Relaxed surfaces of Lu2W3O12 (Pbcn)

Miller indices refer to the conventional cell with roughly a = 13.8 Å, b = 10.0 Å, c = 10.1 Å. A slab's termination, or an adsorbate's site, needn't be the most stable one. Unless it was free, the lattice is the bulk crystal's, which may come from another functional.

A (111) slab (16 Lu, 96 O and 24 W atoms), relaxed in r2SCAN with the first 82 atoms held:
136
Lattice="14.0919 0 0 6.9739 15.5243 0 0 0 31.0967" pbc="T T F"
O 9.599 0.706 11.833
O 8.866 3.701 11.918
O 12.708 15.051 11.936
O 16.526 6.853 12.002
O 13.626 8.225 12.31
O 10.457 12.955 12.292
O 1.802 1.635 12.428
O 12.434 4.296 12.39
O 10.753 8.501 12.527
O 7.583 13.231 12.508
O 18.776 14.603 12.817
O 5.37 2.231 12.901
O 8.502 6.405 12.882
O 4.638 5.226 12.985
Lu 8.623 8.575 13.036
Lu 15.679 8.58 13.027
W 10.599 0.312 13.245
O 8.857 10.763 13.293
W 9.031 12.525 13.255
W 8.692 4.707 13.366
O 6.479 8.863 13.478
O 5.289 11.495 13.497
O 17.7 9.133 13.663
O 11.431 1.779 13.788
O 13.085 12.523 13.898
W 1.673 2.084 14.14
W 5.16 9.846 14.14
O 14.918 10.311 14.18
O 7.266 4.18 14.28
O 14.213 2.89 14.437
O 10.14 4.518 14.375
O 2.992 3.198 14.546
Lu 5.136 3.725 14.519
Lu 12.192 3.729 14.51
O 16.534 15.232 14.55
O 15.281 7.346 14.793
O 9.221 13.133 14.913
W 14.086 11.612 15.047
O 1.789 0.621 15.135
O 8.96 8.356 15.188
O 13.039 5.574 15.304
O 15.289 12.684 15.793
O 5.276 9.902 15.909
O 5.473 2.113 15.962
W 14.242 6.646 16.049
O 5.015 5.125 16.184
O 13.047 10.912 16.303
O 11.794 3.026 16.546
Lu 9.1 14.534 16.578
Lu 16.136 14.529 16.587
O 11.244 15.06 16.55
O 18.188 13.741 16.721
O 14.115 15.369 16.66
O 6.97 14.078 16.817
O 13.41 7.947 16.917
W 5.59 0.65 16.957
W 9.076 8.412 16.957
O 15.242 5.735 17.199
O 9.923 0.955 17.309
O 10.628 9.125 17.434
O 8.947 6.763 17.6
O 7.757 9.396 17.619
W 19.636 13.551 17.731
W 5.205 5.733 17.842
O 5.379 7.496 17.804
W 10.755 2.422 17.852
Lu 5.613 9.683 18.061
Lu 12.649 9.678 18.07
O 9.599 13.033 18.111
O 1.892 0.503 18.196
O 5.734 11.853 18.214
O 9.552 3.656 18.28
O 6.653 5.027 18.588
O 17.575 9.758 18.57
O 5.46 1.099 18.668
O 15.894 13.962 18.707
O 3.779 5.303 18.805
O 14.701 10.033 18.786
O 11.802 11.405 19.095
O 1.528 3.207 19.161
O 19.462 14.557 19.179
O 11.756 2.028 19.264
O 19.722 15.486 7.598
O 16.027 11.479 8.96
W 12.9 0.128 9.29
O 0.441 0.836 9.643
O 11.448 1.043 9.898
O 11.967 8.556 9.924
O 11.004 3.69 9.954
O 19.885 13.998 10.026
O 12.809 5.917 10.1
O 14.116 3.403 10.214
O 4.695 6.271 10.349
O 4.138 1.468 10.443
Lu 9.538 2.245 10.405
Lu 1.88 2.284 10.425
O 7.12 1.732 10.573
W 12.603 4.307 10.616
W 16.048 11.614 10.663
O 2.829 4.133 10.885
O 17.659 12.271 11.186
O 14.673 12.685 11.182
W 5.612 1.252 11.429
O 15.858 9.992 11.374
W 3.643 5.621 11.539
W 12.198 8.998 11.557
O 12.344 10.801 11.569
Lu 19.548 12.961 11.822
Lu 12.666 12.864 11.899
Lu 15.662 5.394 19.198
Lu 8.78 5.297 19.275
O 15.984 7.457 19.527
W 16.13 9.26 19.54
W 10.593 12.637 19.557
W 1.65 1.482 19.668
O 12.47 8.266 19.723
O 13.655 5.573 19.915
O 10.669 5.988 19.911
O 11.407 14.125 20.212
W 12.28 6.644 20.434
O 14.234 1.002 20.524
W 15.725 13.951 20.481
Lu 5.382 0.45 20.671
Lu 11.816 0.489 20.692
O 3.124 1.266 20.654
O 9.541 11.987 20.748
O 14.212 14.855 20.883
O 15.519 12.342 20.997
O 8.443 4.26 21.071
O 17.324 14.568 21.143
O 9.906 1.691 21.199
O 16.361 9.702 21.173
O 6.822 1.898 21.454
W 8.454 2.606 21.807
O 12.301 6.779 22.137
O 8.606 2.773 23.498
